Relaxed structures from a DFT study of RuO4 adsorbed on bare Rh(111)

They can include metastable forms and reference structures, such as a clean host or a free molecule. Learned potentials proposed many of the starting structures, and made any amorphous part.

A slab (O4Rh64Ru), relaxed in r2SCAN+rVV10 with the first 32 atoms held:
69
Lattice="10.7142 0 0 -5.3571 9.2788 0 0 0 23" pbc="T T F"
Rh 0 1.546 5
Rh 2.679 1.546 5
Rh 5.357 1.546 5
Rh 8.036 1.546 5
Rh -1.339 3.866 5
Rh 1.339 3.866 5
Rh 4.018 3.866 5
Rh 6.696 3.866 5
Rh -2.679 6.186 5
Rh 0 6.186 5
Rh 2.679 6.186 5
Rh 5.357 6.186 5
Rh -4.018 8.506 5
Rh -1.339 8.506 5
Rh 1.339 8.506 5
Rh 4.018 8.506 5
Rh 1.339 0.773 7.187
Rh 4.018 0.773 7.187
Rh 6.696 0.773 7.187
Rh 9.375 0.773 7.187
Rh 0 3.093 7.187
Rh 2.679 3.093 7.187
Rh 5.357 3.093 7.187
Rh 8.036 3.093 7.187
Rh -1.339 5.413 7.187
Rh 1.339 5.413 7.187
Rh 4.018 5.413 7.187
Rh 6.696 5.413 7.187
Rh -2.679 7.732 7.187
Rh 0 7.732 7.187
Rh 2.679 7.732 7.187
Rh 5.357 7.732 7.187
Rh 10.71 -0.001 9.334
Rh 6.685 2.313 9.341
Rh 9.37 2.316 9.325
Rh -2.679 4.643 9.322
Rh 2.677 4.642 9.329
Rh 5.351 4.642 9.33
Rh 0.005 4.651 9.332
Rh -4.021 6.965 9.336
Rh 4.009 6.963 9.331
Rh -2.674 9.278 9.324
Rh 5.352 0.005 9.362
Rh 1.358 2.309 9.354
Rh 4.03 2.308 9.358
Rh -1.338 6.982 9.354
Rh 1.333 6.986 9.356
Rh 2.653 9.274 9.357
Rh -0.024 1.561 11.48
Rh 5.37 1.646 11.535
Rh 8.056 1.572 11.481
Rh -1.339 3.873 11.478
Rh 1.334 3.863 11.484
Rh 3.994 3.91 11.488
Rh 6.714 3.9 11.48
Rh -2.691 6.162 11.478
Rh -0.015 6.175 11.487
Rh 2.683 6.171 11.488
Rh 5.347 6.187 11.487
Rh -4.069 8.494 11.49
Rh 4.025 8.504 11.482
Rh 2.636 1.566 11.557
Rh -1.402 8.467 11.597
Rh 1.369 8.479 11.583
O 3.146 0.269 13.069
O 5.344 1.779 13.483
O 1.091 8.572 13.482
Ru 4.877 0.084 13.967
O -0.927 8.998 15.543

A slab (O4Rh64Ru), relaxed in r2SCAN+rVV10 with the first 32 atoms held:
69
Lattice="10.7142 0 0 -5.3571 9.2788 0 0 0 23" pbc="T T F"
Rh 0 1.546 5
Rh 2.679 1.546 5
Rh 5.357 1.546 5
Rh 8.036 1.546 5
Rh -1.339 3.866 5
Rh 1.339 3.866 5
Rh 4.018 3.866 5
Rh 6.696 3.866 5
Rh -2.679 6.186 5
Rh 0 6.186 5
Rh 2.679 6.186 5
Rh 5.357 6.186 5
Rh -4.018 8.506 5
Rh -1.339 8.506 5
Rh 1.339 8.506 5
Rh 4.018 8.506 5
Rh 1.339 0.773 7.187
Rh 4.018 0.773 7.187
Rh 6.696 0.773 7.187
Rh 9.375 0.773 7.187
Rh 0 3.093 7.187
Rh 2.679 3.093 7.187
Rh 5.357 3.093 7.187
Rh 8.036 3.093 7.187
Rh -1.339 5.413 7.187
Rh 1.339 5.413 7.187
Rh 4.018 5.413 7.187
Rh 6.696 5.413 7.187
Rh -2.679 7.732 7.187
Rh 0 7.732 7.187
Rh 2.679 7.732 7.187
Rh 5.357 7.732 7.187
Rh 2.682 0.003 9.328
Rh 1.333 2.335 9.343
Rh 4.018 2.327 9.327
Rh 6.697 2.315 9.326
Rh 9.371 2.32 9.329
Rh -0.002 4.647 9.32
Rh 8.033 4.642 9.326
Rh 2.674 4.659 9.341
Rh 5.346 4.655 9.33
Rh -1.331 6.957 9.344
Rh 6.688 6.967 9.336
Rh 5.345 9.276 9.342
Rh 1.337 6.97 9.352
Rh 4.001 6.974 9.382
Rh 0.019 9.271 9.355
Rh 2.677 9.269 9.362
Rh 0.019 1.589 11.477
Rh 2.677 1.57 11.479
Rh 5.335 1.57 11.484
Rh 8.018 1.585 11.479
Rh 4.065 3.848 11.487
Rh -1.4 3.852 11.48
Rh 6.689 3.882 11.481
Rh -2.679 6.188 11.484
Rh 5.366 6.174 11.5
Rh -3.977 8.519 11.482
Rh -1.36 8.508 11.484
Rh 1.335 3.828 11.558
Rh -0.066 6.189 11.563
Rh 2.698 6.154 11.614
Rh 1.28 8.566 11.608
Rh 4.098 8.552 11.565
O 1.251 5.367 12.765
O 4.13 8.98 13.487
O 1.317 8.34 13.567
Ru 2.956 7.628 13.763
O 3.349 6.38 14.806

A slab (O4Rh64Ru), relaxed in rev-vdW-DF2 with the first 32 atoms held:
69
Lattice="10.7806 0 0 -5.3903 9.3363 0 0 0 23.1426" pbc="T T F"
Rh 0 1.556 5.031
Rh 2.696 1.556 5.031
Rh 5.39 1.556 5.031
Rh 8.086 1.556 5.031
Rh -1.347 3.89 5.031
Rh 1.347 3.89 5.031
Rh 4.043 3.89 5.031
Rh 6.737 3.89 5.031
Rh -2.696 6.224 5.031
Rh 0 6.224 5.031
Rh 2.696 6.224 5.031
Rh 5.39 6.224 5.031
Rh -4.043 8.559 5.031
Rh -1.347 8.559 5.031
Rh 1.347 8.559 5.031
Rh 4.043 8.559 5.031
Rh 1.347 0.778 7.232
Rh 4.043 0.778 7.232
Rh 6.737 0.778 7.232
Rh 9.433 0.778 7.232
Rh 0 3.112 7.232
Rh 2.696 3.112 7.232
Rh 5.39 3.112 7.232
Rh 8.086 3.112 7.232
Rh -1.347 5.447 7.232
Rh 1.347 5.447 7.232
Rh 4.043 5.447 7.232
Rh 6.738 5.447 7.232
Rh -2.696 7.78 7.232
Rh 0 7.78 7.232
Rh 2.696 7.78 7.232
Rh 5.39 7.78 7.232
Rh 1.349 2.335 9.385
Rh 4.037 2.348 9.422
Rh 6.728 2.336 9.385
Rh 9.428 2.333 9.385
Rh 0 4.668 9.388
Rh 2.699 4.692 9.422
Rh 5.386 4.692 9.422
Rh 8.079 4.669 9.387
Rh -1.35 7.001 9.393
Rh 1.359 6.996 9.415
Rh 4.039 7.004 9.399
Rh 6.721 6.996 9.413
Rh -5.382 9.333 9.393
Rh -2.712 9.319 9.425
Rh 0.013 9.32 9.423
Rh 2.682 9.333 9.39
Rh 4.033 8.72 11.524
Rh 2.682 1.541 11.56
Rh 5.391 1.542 11.563
Rh 0.004 1.598 11.556
Rh 8.064 1.6 11.556
Rh -1.351 3.889 11.559
Rh 1.318 3.857 11.55
Rh 4.04 3.85 11.595
Rh 6.767 3.857 11.558
Rh -2.659 6.194 11.552
Rh -0.042 6.204 11.551
Rh -1.355 8.556 11.568
Rh 2.605 6.189 11.669
Rh 5.473 6.18 11.668
Rh -4.062 8.567 11.657
Rh 1.347 8.572 11.667
O 4.034 5.679 13.086
O 2.108 7.476 13.2
O 5.965 7.471 13.196
Ru 4.038 7.656 13.689
O 4.039 8.569 15.093

A slab (O4Rh64Ru), relaxed in vdW-DF2 with the first 32 atoms held:
69
Lattice="11.1738 0 0 -5.5869 9.6768 0 0 0 23.9867" pbc="T T F"
Rh 0 1.612 5.214
Rh 2.794 1.612 5.214
Rh 5.587 1.612 5.214
Rh 8.381 1.612 5.214
Rh -1.396 4.032 5.214
Rh 1.396 4.032 5.214
Rh 4.19 4.032 5.214
Rh 6.983 4.032 5.214
Rh -2.794 6.451 5.214
Rh 0 6.451 5.214
Rh 2.794 6.451 5.214
Rh 5.587 6.451 5.214
Rh -4.19 8.871 5.214
Rh -1.396 8.871 5.214
Rh 1.396 8.871 5.214
Rh 4.19 8.871 5.214
Rh 1.396 0.806 7.495
Rh 4.19 0.806 7.495
Rh 6.983 0.806 7.495
Rh 9.777 0.806 7.495
Rh 0 3.226 7.495
Rh 2.794 3.226 7.495
Rh 5.587 3.226 7.495
Rh 8.381 3.226 7.495
Rh -1.396 5.645 7.495
Rh 1.396 5.645 7.495
Rh 4.19 5.645 7.495
Rh 6.983 5.645 7.495
Rh -2.794 8.064 7.495
Rh 0 8.064 7.495
Rh 2.794 8.064 7.495
Rh 5.587 8.064 7.495
Rh 1.402 2.42 9.718
Rh 6.971 2.422 9.718
Rh 9.773 2.419 9.719
Rh 0.003 4.839 9.722
Rh 8.37 4.839 9.722
Rh -1.399 7.253 9.733
Rh 4.185 7.265 9.747
Rh -5.576 9.671 9.727
Rh 2.779 9.67 9.723
Rh 4.186 2.428 9.753
Rh 2.802 4.869 9.774
Rh 5.578 4.871 9.774
Rh 1.414 7.248 9.761
Rh 6.961 7.25 9.758
Rh -2.814 9.651 9.769
Rh 0.019 9.651 9.768
Rh 4.18 9.091 11.938
Rh 2.78 1.589 11.978
Rh 5.589 1.589 11.981
Rh 0.011 1.677 11.973
Rh 8.351 1.678 11.972
Rh -1.401 4.034 11.979
Rh 1.364 3.988 11.969
Rh 4.188 3.956 11.997
Rh 7.014 3.99 11.979
Rh -2.753 6.414 11.967
Rh -0.048 6.422 11.965
Rh -1.404 8.86 11.987
Rh 2.671 6.376 12.142
Rh 5.702 6.371 12.138
Rh -4.213 8.905 12.1
Rh 1.395 8.907 12.114
O 4.184 6.027 13.569
O 2.234 7.804 13.645
O 6.137 7.8 13.642
Ru 4.188 8.015 14.193
O 4.187 8.914 15.635

A slab (O4Rh64Ru), relaxed in rev-vdW-DF2 with the first 32 atoms held:
69
Lattice="10.7806 0 0 -5.3903 9.3363 0 0 0 23.1426" pbc="T T F"
Rh 0 1.556 5.031
Rh 2.696 1.556 5.031
Rh 5.39 1.556 5.031
Rh 8.086 1.556 5.031
Rh -1.347 3.89 5.031
Rh 1.347 3.89 5.031
Rh 4.043 3.89 5.031
Rh 6.737 3.89 5.031
Rh -2.696 6.224 5.031
Rh 0 6.224 5.031
Rh 2.696 6.224 5.031
Rh 5.39 6.224 5.031
Rh -4.043 8.559 5.031
Rh -1.347 8.559 5.031
Rh 1.347 8.559 5.031
Rh 4.043 8.559 5.031
Rh 1.347 0.778 7.232
Rh 4.043 0.778 7.232
Rh 6.737 0.778 7.232
Rh 9.433 0.778 7.232
Rh 0 3.112 7.232
Rh 2.696 3.112 7.232
Rh 5.39 3.112 7.232
Rh 8.086 3.112 7.232
Rh -1.347 5.447 7.232
Rh 1.347 5.447 7.232
Rh 4.043 5.447 7.232
Rh 6.738 5.447 7.232
Rh -2.696 7.78 7.232
Rh 0 7.78 7.232
Rh 2.696 7.78 7.232
Rh 5.39 7.78 7.232
Rh 2.699 0.004 9.387
Rh 1.342 2.349 9.402
Rh 4.042 2.341 9.387
Rh 6.737 2.33 9.387
Rh 9.428 2.335 9.389
Rh -0.003 4.675 9.38
Rh 2.691 4.687 9.399
Rh 5.379 4.683 9.39
Rh 8.081 4.672 9.386
Rh -1.34 7 9.404
Rh 1.345 7.014 9.413
Rh 4.026 7.017 9.442
Rh 6.729 7.01 9.396
Rh 0.019 9.328 9.417
Rh 2.693 9.327 9.425
Rh 5.378 9.335 9.402
Rh 0.017 1.599 11.545
Rh 2.692 1.578 11.551
Rh 5.369 1.58 11.556
Rh 8.069 1.596 11.55
Rh -1.406 3.877 11.551
Rh 1.343 3.855 11.626
Rh 4.087 3.871 11.558
Rh 6.73 3.906 11.553
Rh -2.697 6.226 11.556
Rh -0.064 6.225 11.63
Rh 5.397 6.213 11.572
Rh -4.003 8.571 11.553
Rh -1.369 8.56 11.555
Rh 4.121 8.604 11.642
Rh 2.71 6.19 11.681
Rh 1.29 8.617 11.683
O 1.254 5.398 12.848
O 4.168 9.009 13.582
O 1.339 8.371 13.651
Ru 2.985 7.655 13.854
O 3.372 6.407 14.919

A slab (O4Rh64Ru), relaxed in vdW-DF2 with the first 32 atoms held:
69
Lattice="11.1738 0 0 -5.5869 9.6768 0 0 0 23.9867" pbc="T T F"
Rh 0 1.612 5.214
Rh 2.794 1.612 5.214
Rh 5.587 1.612 5.214
Rh 8.381 1.612 5.214
Rh -1.396 4.032 5.214
Rh 1.396 4.032 5.214
Rh 4.19 4.032 5.214
Rh 6.983 4.032 5.214
Rh -2.794 6.451 5.214
Rh 0 6.451 5.214
Rh 2.794 6.451 5.214
Rh 5.587 6.451 5.214
Rh -4.19 8.871 5.214
Rh -1.396 8.871 5.214
Rh 1.396 8.871 5.214
Rh 4.19 8.871 5.214
Rh 1.396 0.806 7.495
Rh 4.19 0.806 7.495
Rh 6.983 0.806 7.495
Rh 9.777 0.806 7.495
Rh 0 3.226 7.495
Rh 2.794 3.226 7.495
Rh 5.587 3.226 7.495
Rh 8.381 3.226 7.495
Rh -1.396 5.645 7.495
Rh 1.396 5.645 7.495
Rh 4.19 5.645 7.495
Rh 6.983 5.645 7.495
Rh -2.794 8.064 7.495
Rh 0 8.064 7.495
Rh 2.794 8.064 7.495
Rh 5.587 8.064 7.495
Rh 2.8 0.003 9.723
Rh 1.395 2.435 9.738
Rh 4.191 2.423 9.724
Rh 6.985 2.411 9.719
Rh 9.776 2.416 9.725
Rh -2.795 4.84 9.721
Rh 0.001 4.846 9.721
Rh 2.785 4.857 9.748
Rh 5.574 4.852 9.723
Rh -1.384 7.254 9.74
Rh 6.975 7.264 9.731
Rh 5.572 9.669 9.742
Rh 1.397 7.261 9.761
Rh 4.167 7.269 9.791
Rh 0.03 9.662 9.759
Rh 2.794 9.657 9.773
Rh 2.792 1.633 11.969
Rh 5.568 1.634 11.971
Rh 0.02 1.654 11.962
Rh 8.369 1.658 11.962
Rh -1.463 4.009 11.966
Rh 4.253 4.007 11.977
Rh 6.98 4.043 11.97
Rh 5.611 6.427 11.981
Rh -2.79 6.45 11.971
Rh -4.14 8.885 11.967
Rh -1.414 8.866 11.972
Rh 1.402 3.949 12.069
Rh -0.103 6.476 12.069
Rh 4.284 8.924 12.062
Rh 1.34 8.952 12.124
Rh 2.872 6.428 12.169
O 1.289 5.59 13.207
O 1.471 8.726 14.134
O 4.405 9.036 14.086
Ru 3.052 7.839 14.462
O 3.254 6.59 15.606
